Relaxed structures: amorphous SiO2/HfO2 with an oxide layer of 50% Sc and 50% Tl

Each slab has the added oxide between SiO2 below and HfO2 above. Learned potentials melted, quenched and relaxed it. DFT then relaxed only its middle, for up to 12 steps.

A slab (Hf24O104Sc4Si24Tl4), relaxed in r2SCAN:
160
Lattice="10.5 0 0 0 10.5 0 0 0 29" pbc="T T F"
O 2.804 2.815 5.31
O 8.186 3.61 5.291
O 4.209 0.537 5.521
O 5.684 2.677 5.458
O 9.304 6.249 5.548
O 0.268 4.088 5.631
O 7.726 0.898 5.675
O 0.856 7.983 5.733
Si 4.201 2.12 5.883
Si 7.235 2.443 5.966
Si 9.264 4.665 5.965
O 3.549 8.567 6.041
O 8.827 8.846 5.974
O 6.186 9.282 5.954
Si 1.425 3.113 6.202
Si 9.853 7.605 6.284
Si 4.667 9.713 6.342
Si 7.643 9.903 6.367
O 0.707 1.694 6.596
Si 2.077 8.446 6.716
O 1.689 9.894 7.321
O 4.124 2.274 7.489
O 8.797 4.752 7.519
O 7.365 2.613 7.588
O 1.978 3.761 7.587
Si 0.971 0.713 7.878
O 2.145 7.383 7.949
O 10.065 7.369 7.91
O 4.688 10.034 7.93
O 7.71 10.076 7.978
Si 2.926 2.761 8.456
Si 7.881 3.848 8.506
O 10.11 0.345 8.641
O 5.922 7.707 8.73
O 6.665 4.935 8.834
O 1.993 1.491 8.886
Si 0.854 7.152 8.914
Si 5.246 9.116 9.161
Si 8.678 10.369 9.236
Si 6.019 6.242 9.568
O 3.413 3.406 9.828
O 0.77 5.844 9.83
O 8.58 3.442 9.917
O 0.968 8.416 9.929
O 4.489 6.035 9.993
O 8.088 1.01 10.198
O 8.921 9.068 10.171
O 6.076 10.031 10.231
O 3.996 9.022 10.354
O 6.958 6.582 10.864
O 4.195 1.241 11.035
Si 10.256 8.645 10.981
Si 8.392 2.306 11.073
Si 3.705 2.78 11.299
Sc 3.614 7.125 11.287
Si 4.811 10.283 11.265
Si 0.567 5.94 11.489
O 10.073 7.242 11.752
O 4.932 3.689 11.856
O 0.29 9.866 11.889
O 9.677 1.818 12.026
O 10.398 4.613 12.03
O 2.025 6.309 12.106
O 7.301 2.699 12.191
O 2.492 2.845 12.322
Si 6.599 6.647 12.445
O 5.041 7.042 12.644
O 4.959 9.92 12.781
Si 10.038 0.393 12.863
Si 6.16 3.649 12.886
Sc 0.7 3.141 13.044
O 6.8 5.136 13.065
O 7.61 7.652 13.213
O 8.753 10.128 13.467
O 0.571 1.041 13.908
O 5.668 3.121 14.329
Si 8.169 8.778 14.272
Tl 3.446 5.878 14.502
Sc 5.005 9.599 14.733
O 0.334 3.85 14.794
O 6.929 9.298 15.143
Tl 8.751 5.24 15.189
O 9.357 8.145 15.16
O 3.776 8.16 15.188
O 3.824 0.647 15.342
Sc 1.752 0.84 15.538
Tl 8.614 1.709 15.816
Hf 4.565 2.404 15.863
O 2.58 2.866 15.941
O 1.112 6.262 16.087
O 1.423 9.396 16.299
Hf 1.213 4.31 16.557
O 6.196 1.566 16.711
Hf 0.04 7.833 16.801
O 0.489 1.275 16.951
Tl 6.321 7.158 16.98
Hf 3.103 8.425 17.069
O 10.072 3.765 17.451
O 4.9 9.283 17.462
O 9.224 6.605 17.66
O 3.94 6.654 17.671
O 4.451 2.993 17.876
O 9.669 9.531 17.958
O 1.616 7.614 18.394
Hf 0.807 0.226 18.52
O 2.085 4.625 18.527
O 2.75 10.138 18.529
Hf 6.15 2.033 18.602
O 7.829 2.941 18.741
O 6.614 0.157 19.161
Hf 9.768 3.013 19.209
O 1.325 2.11 19.288
Hf 3 6.348 19.348
O 7.255 7.957 19.265
Hf 4.606 9.845 19.332
Hf 3.114 3.072 19.46
Hf 8.688 6.58 19.531
Hf 8.35 9.67 19.503
O 9.646 0.906 19.84
O 4.472 1.395 19.931
O 9.649 4.786 20.046
O 4.229 8.047 20.018
O 4.164 4.706 20.055
O 9.704 8.134 20.095
O 3.075 2.904 21.657
O 8.325 2.913 21.66
O 3.08 6.41 21.656
O 8.328 6.409 21.662
O 3.078 9.916 21.661
O 8.329 9.909 21.661
O 0.353 2.91 21.857
O 5.603 2.908 21.854
O 0.356 6.408 21.851
O 5.606 6.41 21.858
O 0.355 9.909 21.859
O 5.608 9.91 21.852
Hf 4.489 1.158 22.145
Hf 9.741 1.159 22.145
Hf 4.492 4.659 22.14
Hf 9.739 4.659 22.145
Hf 4.494 8.161 22.142
Hf 9.742 8.158 22.145
Hf 1.827 2.908 23.244
Hf 7.074 2.908 23.245
Hf 1.828 6.407 23.24
Hf 7.078 6.408 23.248
Hf 1.827 9.909 23.246
Hf 7.077 9.909 23.244
O 3.12 1.161 23.62
O 8.369 1.161 23.616
O 3.122 4.658 23.61
O 8.371 4.661 23.62
O 3.122 8.161 23.612
O 8.372 8.159 23.618
O 0.679 1.16 23.672
O 5.928 1.158 23.671
O 0.68 4.662 23.67
O 5.929 4.659 23.669
O 0.681 8.156 23.671
O 5.93 8.162 23.673

A slab (Hf24O104Sc4Si24Tl4), relaxed in r2SCAN:
160
Lattice="10.5 0 0 0 10.5 0 0 0 29" pbc="T T F"
O 7.322 1.73 5.331
O 6.641 9.567 5.411
O 9.236 10.458 5.44
O 7.77 4.581 5.649
O 7.495 7.1 5.597
O 0.609 8.67 5.556
O 1.306 0.767 5.8
Si 7.697 0.242 5.883
O 10.034 6.24 5.862
O 4.83 7.526 5.999
O 2.22 6.694 6.057
Si 6.352 8.117 6.143
Si 0.179 10.134 6.094
Si 7.357 3.101 6.238
Si 8.454 5.959 6.239
O 3.028 2.708 6.27
O 4.219 4.967 6.359
Si 0.727 7.261 6.357
Si 3.73 6.478 6.623
O 5.844 3.1 6.855
Si 1.938 1.7 6.972
Si 4.263 3.494 7.026
O 8.655 2.882 7.166
O 7.672 0.173 7.518
O 6.643 8.289 7.726
O 0.143 10.117 7.725
O 0.671 2.4 7.773
O 8.443 6.073 7.872
O 0.541 7.594 7.957
O 2.887 0.908 8.058
O 3.634 6.554 8.221
O 5.213 0.565 8.322
Si 9.725 2.888 8.354
Si 7.491 9.409 8.527
O 3.903 3.24 8.618
Si 0.024 8.908 8.805
Si 4.058 1.598 8.896
O 10.012 4.357 8.988
O 8.906 8.849 9.06
Si 9.063 5.63 9.348
O 9.097 2.043 9.591
Si 3.888 7.114 9.712
O 4.204 8.751 9.712
Si 5.096 10.093 9.661
O 6.652 9.735 9.917
O 7.703 5.331 10.181
O 0.818 8.782 10.188
O 5.151 6.324 10.35
O 10.116 6.508 10.253
O 4.325 0.939 10.436
O 2.473 6.806 10.462
Si 0.937 7.286 10.881
Si 9.755 1.953 11.043
O 0.282 0.662 11.102
Si 6.307 5.34 11.068
O 5.742 3.829 11.245
O 0.065 3.227 11.642
O 2.646 2.776 11.995
Sc 4.554 2.486 12.18
O 8.87 1.354 12.32
O 6.622 5.965 12.521
O 0.933 7.284 12.478
Si 10.262 0.448 12.658
Si 1.253 2.898 12.767
Tl 3.486 5.751 12.933
Tl 6.851 8.334 12.961
O 10.053 9.568 13.347
O 4.537 8.151 13.414
O 0.805 1.416 13.504
O 4.878 1.089 13.621
O 1.271 3.97 13.951
Tl 7.218 4.158 13.988
O 4.673 3.531 14.051
Sc 0.891 8.376 14.156
O 2.521 9.702 14.372
Si 3.79 8.694 14.686
Si 4.536 2.101 14.849
O 2.677 7.414 15.141
Tl 7.632 0.64 15.253
O 3.01 1.971 15.489
Sc 1.496 0.477 15.676
Sc 1.695 3.533 15.819
O 4.683 8.97 16.005
O 0.363 9.201 15.963
O 5.595 1.978 16.06
O 0.383 2.084 16.14
O 1.268 5.582 16.323
Si 2.365 6.736 16.568
O 3.737 6.472 17.365
O 1.626 7.604 17.747
O 6.713 0.194 17.776
O 1.48 0.284 17.799
O 9.411 0.288 17.849
O 4.105 3.754 17.831
O 9.391 3.787 17.843
O 9.481 7.202 17.803
O 4.178 0.338 17.925
O 6.617 3.86 17.896
O 6.395 7.22 17.892
Hf 5.385 9.16 17.912
O 1.401 3.674 17.962
Hf 0.04 9.057 18.018
Hf 5.308 2.048 18.096
Hf 0.035 2.006 18.194
Hf 10.475 5.438 18.187
Hf 5.33 5.415 18.258
Hf 7.925 7.285 19.339
O 3.903 8.813 19.303
Hf 2.756 0.239 19.378
Hf 7.977 0.235 19.377
Hf 2.776 3.711 19.422
Hf 7.962 3.753 19.391
Hf 2.736 7.226 19.477
O 9.074 8.978 19.537
O 9.064 2.023 19.645
O 9.045 5.525 19.648
O 3.844 2.021 19.662
O 3.892 5.523 19.735
O 1.29 5.595 19.749
O 1.325 1.934 19.843
O 6.554 1.993 19.775
O 1.335 9.009 19.81
O 6.565 9.036 19.793
O 6.557 5.515 19.874
O 2.448 0.257 21.508
O 7.697 0.257 21.497
O 2.446 3.755 21.504
O 7.695 3.76 21.497
O 2.448 7.261 21.503
O 7.696 7.256 21.495
O 5.169 0.261 21.69
O 10.422 0.258 21.697
O 5.165 3.758 21.689
O 10.42 3.759 21.697
O 5.17 7.258 21.697
O 10.418 7.261 21.692
Hf 1.037 2.009 21.989
Hf 6.285 2.01 21.977
Hf 1.033 5.511 21.983
Hf 6.283 5.507 21.979
Hf 1.038 9.008 21.988
Hf 6.286 9.01 21.977
Hf 3.704 0.258 23.088
Hf 8.949 0.257 23.083
Hf 3.699 3.756 23.087
Hf 8.947 3.758 23.084
Hf 3.699 7.258 23.088
Hf 8.946 7.258 23.082
O 2.405 2.009 23.465
O 4.849 2.008 23.506
O 7.653 2.011 23.45
O 10.094 2.008 23.51
O 2.402 5.512 23.455
O 4.844 5.504 23.508
O 7.649 5.509 23.454
O 10.092 5.511 23.506
O 2.407 9.007 23.463
O 4.85 9.011 23.506
O 7.654 9.009 23.451
O 10.095 9.006 23.51

A slab (Hf24O104Sc4Si24Tl4), relaxed in r2SCAN:
160
Lattice="10.5 0 0 0 10.5 0 0 0 29" pbc="T T F"
O 2.17 0.05 5.298
O 4.675 0.869 5.323
O 9.89 1.242 5.257
O 7.197 1.579 5.5
O 4.207 8.718 5.66
O 5.341 3.475 5.778
Si 3.661 10.243 5.928
Si 0.76 0.581 5.95
Si 5.706 1.906 6.043
O 4.379 6.017 6.037
O 2.787 3.875 6.14
Si 8.631 1.666 6.25
Si 4.265 4.461 6.492
Si 4.683 7.5 6.65
O 0.191 9.733 6.657
O 8.65 3.185 6.84
O 0.354 4.46 6.808
O 1.183 1.843 6.876
O 6.298 7.531 6.912
Si 1.56 3.396 7.087
O 8.454 5.859 7.214
Si 9.352 4.511 7.443
O 8.646 0.603 7.493
O 3.704 10.429 7.553
O 5.608 1.663 7.66
Si 7.62 7.162 7.798
O 8.622 8.437 7.795
Si 9.533 9.768 7.8
O 3.813 7.754 8.006
O 4.452 4.374 8.116
O 0.953 7.529 8.492
Si 4.726 0.668 8.583
O 2.054 3.38 8.632
Si 2.559 7.411 8.912
O 9.582 4.357 9.039
Si 3.203 4.382 9.191
O 10.364 9.907 9.186
O 7.16 6.756 9.302
O 2.725 5.905 9.419
O 3.911 1.59 9.641
O 5.488 10.147 9.633
Si 0.741 8.656 9.688
O 2.375 8.664 9.974
O 7.448 3.648 10.283
Si 9.076 3.806 10.464
O 3.414 3.897 10.704
Si 6.562 6.792 10.806
O 5.29 7.83 10.813
Si 3.923 2.396 11.043
O 0.053 8.191 11.057
Si 5.288 9.436 11.111
O 9.59 2.47 11.212
O 5.983 5.395 11.397
O 5.386 2.679 11.642
Si 6.552 3.837 11.624
O 9.45 4.907 11.626
O 7.675 7.42 11.822
O 3.94 9.845 11.911
O 2.938 1.699 12.112
Tl 1.307 5.593 12.071
O 6.503 9.679 12.2
Si 0.069 9.037 12.439
O 1.282 10.109 12.45
Si 2.802 0.196 12.73
O 9.073 9.631 12.666
Si 7.705 8.72 12.81
Sc 9.343 3.373 12.992
O 7.327 3.664 13.003
O 0.234 7.879 13.538
O 0.727 3.771 13.719
Tl 5.141 7.276 13.89
O 3.055 0.216 14.315
O 7.555 8.223 14.363
Tl 4.218 3.511 14.959
Si 0.441 7.711 15.13
O 9.079 3.317 15.18
O 2.019 8.106 15.313
Hf 0.586 4.224 15.548
O 10.271 6.238 15.455
Tl 8.267 0.229 15.552
O 2.298 5.184 15.74
O 4.896 5.764 15.859
O 10.051 8.7 16.055
Sc 2.947 10.008 16.129
Sc 8.371 7.079 16.213
O 4.372 8.647 16.335
Si 8.11 3.586 16.437
Hf 3.21 6.809 16.416
O 7.663 5.152 16.451
O 1.071 2.626 16.638
O 6.779 2.696 16.718
Sc 5.775 5.412 17.608
O 6.813 7.356 17.562
O 9.149 3.279 17.727
O 1.52 10.41 17.698
O 4.114 0.294 17.793
O 1.768 7.379 17.8
O 6.674 10.488 17.908
O 9.483 0.061 18.033
O 4.54 3.588 17.996
O 9.369 7.213 17.992
Hf 0.304 1.684 18.161
Hf 5.581 1.797 18.228
O 4.297 6.859 18.188
Hf 5.481 8.82 18.179
Hf 0.253 8.752 18.292
O 7.07 5.176 19.219
O 1.887 5.128 19.259
O 1.875 1.934 19.382
Hf 8.09 0.017 19.516
Hf 2.885 0.062 19.504
O 7.095 1.959 19.52
Hf 3.179 3.684 19.55
Hf 8.126 6.986 19.514
Hf 8.39 3.684 19.617
Hf 2.792 6.88 19.579
O 7.002 8.748 19.703
O 1.717 8.868 19.789
O 4.306 8.981 19.85
O 4.376 1.752 19.971
O 9.645 1.904 19.957
O 9.529 8.846 19.982
O 4.263 5.323 20.123
O 9.46 5.344 20.066
O 8.391 0.086 21.647
O 8.401 3.576 21.649
O 8.395 7.086 21.65
O 3.141 0.089 21.654
O 3.15 3.582 21.653
O 3.143 7.091 21.657
O 0.419 0.087 21.848
O 5.669 0.085 21.849
O 0.428 3.583 21.841
O 5.678 3.584 21.841
O 0.421 7.085 21.848
O 5.67 7.087 21.851
Hf 4.556 1.836 22.136
Hf 9.807 1.835 22.133
Hf 4.561 5.333 22.137
Hf 9.812 5.331 22.132
Hf 4.554 8.837 22.142
Hf 9.806 8.836 22.134
Hf 1.89 0.087 23.238
Hf 7.142 0.084 23.234
Hf 1.894 3.583 23.235
Hf 7.145 3.581 23.232
Hf 1.892 7.086 23.239
Hf 7.145 7.084 23.234
O 3.185 1.836 23.61
O 8.435 1.83 23.607
O 3.188 5.335 23.606
O 8.439 5.33 23.6
O 3.183 8.841 23.614
O 8.435 8.836 23.605
O 0.742 1.839 23.663
O 5.995 1.837 23.662
O 0.748 5.333 23.661
O 6 5.332 23.662
O 0.743 8.836 23.661
O 5.995 8.835 23.664

A slab (Hf24O104Sc4Si24Tl4), relaxed in r2SCAN:
160
Lattice="10.5 0 0 0 10.5 0 0 0 29" pbc="T T F"
O 2.688 8.373 5.228
O 8.114 7.74 5.325
O 5.634 8.903 5.267
O 0.233 7.231 5.549
O 8.917 5.226 5.56
O 9.83 2.774 5.772
O 2.514 5.866 5.897
Si 4.132 8.754 5.929
O 1.936 1.716 6.048
O 7.098 3.295 5.976
Si 9.237 6.753 5.987
Si 1.753 7.309 6.075
Si 7.04 8.724 6.071
O 4.581 2.198 6.237
O 4.945 4.82 6.218
Si 8.638 3.799 6.273
O 7.721 10.191 6.29
O 3.812 10.216 6.537
O 10.269 0.332 6.644
Si 0.407 1.832 6.599
Si 5.612 3.394 6.641
Si 3.354 1.25 6.749
Si 3.883 5.871 6.793
O 4.424 7.41 6.817
Si 8.854 0.055 7.403
O 9.16 6.843 7.61
O 6.888 8.104 7.593
O 1.863 7.658 7.694
O 8.757 3.938 7.9
O 0.353 2.418 8.137
O 5.71 3.415 8.245
O 3.043 1.366 8.317
O 8.46 1.379 8.253
O 3.432 5.638 8.348
O 9.001 9.326 8.447
Si 8.254 7.881 8.465
Si 9.342 2.672 8.731
Si 2.546 6.866 8.972
O 3.473 7.978 9.729
Si 5.449 2.91 9.782
Si 2.91 1.442 9.925
O 6.171 1.471 9.945
O 1.374 6.196 9.854
O 8.097 7.425 9.977
O 3.901 2.672 10.26
O 9.502 2.956 10.283
O 1.44 1.776 10.556
O 3.213 10.463 10.554
O 5.647 9.509 10.712
O 6.038 3.999 10.799
Si 4.069 9.078 10.799
Si 6.285 0.47 11.235
Si 0.297 2.705 11.241
Si 0.892 5.748 11.338
Tl 0.424 9.384 11.416
O 9.874 6.253 11.528
Si 8.394 6.93 11.493
O 7.903 0.496 11.626
O 0.927 4.146 11.61
O 4.523 5.959 11.726
O 7.237 5.938 11.908
Si 5.875 5.072 11.996
O 3.713 8.397 12.24
O 1.904 6.501 12.335
O 5.41 0.963 12.472
O 10.154 1.865 12.461
O 8.44 8.165 12.509
Si 3.494 6.812 12.685
Si 8.792 1.052 12.914
O 5.85 4.505 13.495
O 9.451 10.202 13.597
O 7.899 1.87 13.948
Si 8.38 8.945 13.964
O 3.674 6.437 14.208
Sc 6.13 0.899 14.305
O 6.967 9.619 14.268
Tl 1.828 9.607 14.613
O 9.01 8.066 15.129
Hf 5.269 5.302 15.217
Tl 8.804 3.937 15.333
O 3.741 4.054 15.634
O 5.747 7.214 15.563
Tl 1.639 5.493 15.718
O 4.923 1.193 15.78
O 1.897 1.038 15.92
O 6.711 4.605 16.421
Hf 3.468 2.305 16.451
O 0.935 8.222 16.605
Sc 9.407 8.216 17.038
Hf 5.721 8.248 17.17
Sc 0.51 1.306 17.367
O 7.477 9.165 17.415
O 9.536 2.603 17.524
O 1.765 2.912 17.575
O 3.971 9.202 17.607
O 9.004 6.389 18.004
O 3.042 6.4 18.065
Hf 2.178 8.176 18.108
O 9.8 10.091 18.062
O 5.77 6.553 18.164
O 4.153 2.813 18.316
Sc 7.161 5.069 18.345
O 7.246 3.001 18.869
O 1.98 10.053 18.977
Hf 7.444 9.893 19.312
Hf 9.243 2.857 19.45
O 0.599 7.885 19.442
O 5.802 8.766 19.433
Hf 2.144 3.03 19.468
O 0.468 4.356 19.522
O 5.844 0.749 19.568
O 0.541 1.595 19.562
Hf 4.358 6.253 19.615
Hf 4.144 10.018 19.605
Hf 10.053 6.119 19.679
Hf 5.468 2.766 19.771
Hf 0.117 9.968 19.837
O 5.739 4.777 19.86
O 8.527 4.806 20.138
O 8.593 0.982 20.169
O 3.317 1.386 20.24
O 3.144 4.663 20.206
O 3.362 8.123 20.157
O 8.636 8.511 20.158
O 4.542 2.961 21.798
O 9.793 2.953 21.8
O 4.548 6.453 21.798
O 9.797 6.456 21.797
O 4.547 9.951 21.8
O 9.796 9.953 21.799
O 2.017 2.954 21.995
O 7.267 2.954 21.994
O 2.023 6.456 21.989
O 7.272 6.455 21.997
O 2.021 9.955 21.995
O 7.271 9.953 21.991
Hf 3.133 1.205 22.284
Hf 8.385 1.204 22.284
Hf 3.136 4.705 22.282
Hf 8.384 4.705 22.283
Hf 3.14 8.205 22.284
Hf 8.389 8.204 22.285
Hf 0.547 2.953 23.384
Hf 5.797 2.954 23.381
Hf 0.554 6.454 23.379
Hf 5.801 6.454 23.383
Hf 0.551 9.952 23.383
Hf 5.804 9.953 23.382
O 1.697 1.203 23.811
O 4.507 1.21 23.753
O 6.947 1.203 23.807
O 9.756 1.205 23.756
O 1.698 4.705 23.805
O 4.504 4.707 23.758
O 6.946 4.703 23.808
O 9.757 4.707 23.754
O 1.704 8.203 23.806
O 4.512 8.204 23.758
O 6.953 8.206 23.809
O 9.763 8.206 23.757

A slab (Hf24O104Sc4Si24Tl4), relaxed in r2SCAN:
160
Lattice="10.5 0 0 0 10.5 0 0 0 29" pbc="T T F"
O 8.064 9.692 5.184
O 6.904 7.275 5.426
O 8.141 2.042 5.626
O 1.685 6.778 5.696
O 9.667 7.594 5.7
O 1.143 9.414 5.689
O 4.306 6.373 5.822
Si 8.178 8.204 5.89
O 1.596 1.596 6.003
O 2.412 4.269 6.064
Si 8.206 0.493 6.179
Si 0.683 7.931 6.223
Si 2.838 5.842 6.349
O 10.346 3.455 6.378
Si 5.647 7.048 6.478
Si 0.858 0.258 6.571
Si 1.409 3.101 6.636
O 9.749 0.4 6.694
Si 8.802 3.103 6.702
O 8.108 4.556 6.877
O 5.395 8.51 7.207
O 6.993 0.261 7.274
O 7.948 8.412 7.51
O 6.148 6.028 7.626
O 2.857 6.079 7.943
O 0.767 7.976 7.854
Si 6.639 9.309 7.943
O 8.52 2.298 8.099
O 1.36 10.481 8.094
O 1.627 2.932 8.223
Si 7.375 5.182 8.194
Si 0.899 9.18 8.944
O 6.852 3.969 9.128
O 8.28 6.105 9.137
Si 3.394 5.662 9.424
Si 8.093 2.948 9.549
O 9.877 9.444 9.511
O 7.029 9.475 9.543
O 3.444 4.066 9.625
Si 2.215 2.994 9.713
O 4.786 6.31 9.987
O 1.886 8.893 10.133
O 9.361 3.702 10.154
Si 8.484 9.224 10.324
O 2.674 1.588 10.396
O 2.213 6.282 10.408
O 7.458 1.874 10.586
Si 8.569 6.234 10.722
O 1.195 3.557 10.806
O 10.113 5.912 11.045
O 8.402 7.791 11.012
Si 2.22 7.695 11.12
O 4.96 1.826 11.387
Si 10.423 4.351 11.49
O 3.833 8.069 11.5
Si 4.906 6.686 11.595
O 8.737 10.133 11.67
Si 3.469 1.454 11.836
O 7.682 5.359 11.777
Si 6.476 1.875 11.881
O 6.088 7.391 12.336
Tl 0.226 1.346 12.445
O 4.118 5.593 12.431
O 3.294 10.438 12.424
O 9.376 3.573 12.585
O 1.795 8.168 12.629
O 6.644 0.53 12.768
O 6.751 3.158 12.823
O 0.905 4.873 12.814
Si 3.293 8.918 12.908
O 2.935 2.421 12.999
Si 7.937 4.252 12.974
Si 8.018 10.245 13.121
Sc 2.737 4.409 13.159
O 7.679 8.939 14.011
O 8.89 0.539 14.238
O 4.052 8.477 14.198
Sc 5.995 7.772 14.323
Tl 10.313 6.476 14.355
O 8.046 4.838 14.465
O 2.778 4.608 15.123
Tl 0.943 10.121 15.095
O 5.917 6.092 15.38
Hf 7.784 10.129 15.915
O 6.219 8.868 16.056
O 6.701 1.302 16.152
O 1.135 1.773 16.201
Sc 2.708 2.995 16.166
Tl 3.74 6.419 16.33
Hf 7.416 5.255 16.416
O 9.645 9.403 16.654
O 9.396 5.508 16.817
O 4.206 2.845 17.467
O 7.009 3.712 17.709
O 6.984 6.818 17.777
Hf 5.814 1.657 17.871
O 1.751 3.646 17.898
O 4.639 0.002 17.961
Sc 5.694 8.737 17.995
O 7.222 10.188 17.957
O 1.794 10.338 17.971
Hf 0.634 1.718 18.146
O 1.162 6.978 18.07
Hf 0.202 5.074 18.273
Hf 0.32 8.9 18.276
O 9.741 3.132 18.552
O 9.917 0.333 18.945
O 3.991 8.419 19.216
O 3.904 5.288 19.263
O 9.232 8.391 19.392
Hf 3.199 10.408 19.442
Hf 3.197 3.419 19.463
Hf 7.989 3.635 19.485
Hf 2.72 6.864 19.55
O 9.225 5.392 19.568
Hf 7.829 6.864 19.557
Hf 8.192 10.214 19.623
O 7.155 1.705 19.718
O 4.286 1.732 19.779
O 1.716 1.763 19.862
O 1.437 5.179 20.025
O 6.732 8.649 19.993
O 1.542 8.74 20.027
O 6.762 5.163 20.076
O 2.717 3.442 21.643
O 2.721 6.937 21.643
O 7.972 6.932 21.648
O 2.717 10.435 21.642
O 7.966 10.441 21.649
O 7.972 3.438 21.651
O 0.193 3.442 21.847
O 5.442 3.438 21.836
O 0.193 6.941 21.839
O 5.445 6.938 21.844
O 0.187 10.438 21.834
O 5.441 10.44 21.845
Hf 1.302 1.688 22.123
Hf 6.557 1.69 22.134
Hf 1.308 5.192 22.128
Hf 6.559 5.187 22.131
Hf 1.306 8.691 22.124
Hf 6.555 8.689 22.131
Hf 3.969 3.437 23.227
Hf 9.22 3.439 23.237
Hf 3.969 6.937 23.23
Hf 9.222 6.938 23.232
Hf 3.966 10.438 23.229
Hf 9.22 10.437 23.231
O 2.67 1.688 23.595
O 7.923 1.692 23.61
O 2.671 5.193 23.605
O 5.113 5.184 23.65
O 7.923 5.188 23.609
O 2.674 8.69 23.599
O 7.926 8.688 23.601
O 5.111 1.692 23.655
O 10.365 1.684 23.651
O 10.367 5.193 23.656
O 5.115 8.687 23.655
O 10.368 8.691 23.652

A slab (Hf24O104Sc4Si24Tl4), relaxed in r2SCAN:
160
Lattice="10.5 0 0 0 10.5 0 0 0 29" pbc="T T F"
O 3.106 8.949 5.189
O 0.48 10.253 5.218
O 5.95 8.423 5.34
O 4.925 0.256 5.67
O 8.492 9.428 5.777
O 8.967 1.576 5.918
Si 4.584 9.181 5.867
Si 1.683 9.349 5.912
O 7.892 6.78 6.015
Si 9.61 0.079 6.096
Si 7.364 8.308 6.184
O 0.907 7.991 6.305
O 6.48 2.259 6.433
O 8.209 4.13 6.608
O 10.202 5.732 6.728
Si 8.014 2.541 6.84
Si 5.309 1.259 6.873
Si 8.597 5.654 6.959
O 3.987 2.076 7.242
O 2.145 10.183 7.224
Si 0.682 6.831 7.384
O 4.511 8.769 7.461
O 10.131 0.107 7.654
O 2.105 6.207 7.755
O 7.072 8.589 7.767
O 5.833 0.377 8.136
Si 1.116 0.447 8.217
O 1.533 2.036 8.202
O 8.243 2.182 8.412
Si 3.064 2.583 8.44
Si 5.747 9.278 8.406
O 3.358 4.165 8.508
O 8.265 6.064 8.509
O 0.012 7.313 8.788
Si 2.675 5.5 9.075
Si 9.155 6.945 9.614
O 1.578 10.374 9.654
O 3.595 1.918 9.779
Si 8.23 1.561 9.902
O 3.533 6.537 9.938
O 5.481 9.241 10.033
O 9.382 0.443 10.079
O 8.507 8.371 10.117
O 1.651 4.789 10.177
Tl 6.044 6.251 10.161
O 6.892 0.818 10.416
O 5.677 3.26 10.86
O 9.284 6.014 10.938
Si 9.347 9.535 10.931
O 8.327 2.808 10.959
Si 4.303 2.413 11.107
O 0.283 8.839 11.145
Si 1.659 9.742 11.16
Si 5.83 10.385 11.219
O 2.782 8.56 11.373
Si 3.395 7.085 11.525
Si 2.072 4.489 11.734
O 4.669 0.975 11.789
Si 7.012 3.312 11.802
O 3.363 3.471 11.894
O 7.212 4.878 12.143
O 4.846 7.061 12.131
O 2.417 5.986 12.293
O 1.786 0.26 12.356
Si 8.533 5.829 12.403
O 8.944 9.996 12.402
O 0.951 3.693 12.549
O 6.43 9.88 12.593
O 6.776 2.358 13.086
O 8.169 7.204 13.083
O 9.415 4.922 13.408
Hf 7.933 0.677 13.589
Si 10.332 3.641 13.702
O 9.552 2.219 13.872
Tl 10.178 8.189 14.049
Tl 5.959 7.764 14.117
Tl 2.637 9.653 14.261
Sc 5.044 1.839 14.583
O 6.436 0.435 15.022
O 9.011 0.051 15.166
O 0.423 3.787 15.223
O 5.343 3.45 15.435
O 3.812 1.04 15.913
Hf 9.992 1.843 16.036
O 9.738 6.473 16.134
O 7.96 2.265 16.295
O 1.303 1.114 16.359
Hf 7.533 0.155 16.699
Sc 6.73 3.734 16.708
Hf 0.432 5.095 16.894
Si 2.744 1.262 17.103
O 7.267 8.698 17.206
O 2.199 5.549 17.508
O 7.093 5.589 17.47
Hf 8.457 7.125 17.538
O 9.374 0.543 17.596
O 10.133 3.343 17.597
O 2.872 2.685 17.925
O 2.842 0.273 18.444
O 6.411 0.401 18.382
O 9.758 8.447 18.489
O 6.411 3.371 18.649
O 9.99 5.776 18.706
O 4.142 7.361 18.889
Hf 3.016 5.788 19.307
Sc 6.451 8.912 19.3
Hf 9.84 0.177 19.487
Hf 6.573 5.297 19.489
O 7.508 7.144 19.462
Sc 3.004 8.949 19.5
Hf 9.963 3.434 19.577
O 0.672 1.735 19.706
Hf 6.483 1.734 19.823
O 8.595 1.923 19.831
Hf 2.717 2.143 19.817
O 1.706 7.175 19.862
Hf 10.311 7.381 19.997
O 1.452 4.155 20.098
O 4.665 4.83 20.077
O 8.242 4.479 20.209
O 0.957 9.507 20.173
O 4.766 9.563 20.189
O 8.14 9.736 20.186
O 4.612 2.057 20.278
O 2.949 0.583 21.756
O 6.45 0.583 21.759
O 9.95 0.584 21.759
O 2.951 5.835 21.765
O 6.45 5.83 21.762
O 9.954 5.835 21.762
O 2.953 3.307 21.954
O 6.452 3.304 21.956
O 9.953 3.307 21.959
O 2.953 8.556 21.957
O 6.453 8.554 21.953
O 9.952 8.556 21.956
Hf 1.203 4.422 22.246
Hf 4.703 4.421 22.244
Hf 8.203 4.419 22.244
Hf 1.201 9.67 22.24
Hf 4.704 9.668 22.239
Hf 8.204 9.67 22.242
Hf 2.953 1.832 23.341
Hf 6.452 1.832 23.345
Hf 9.952 1.832 23.345
Hf 2.951 7.085 23.349
Hf 6.452 7.083 23.346
Hf 9.952 7.084 23.346
O 1.202 0.537 23.712
O 4.702 0.536 23.71
O 8.203 0.536 23.716
O 1.201 5.789 23.72
O 4.704 5.787 23.718
O 8.203 5.787 23.715
O 1.205 2.978 23.769
O 4.702 2.978 23.769
O 8.201 2.978 23.771
O 1.202 8.231 23.769
O 4.703 8.229 23.77
O 8.2 8.229 23.77
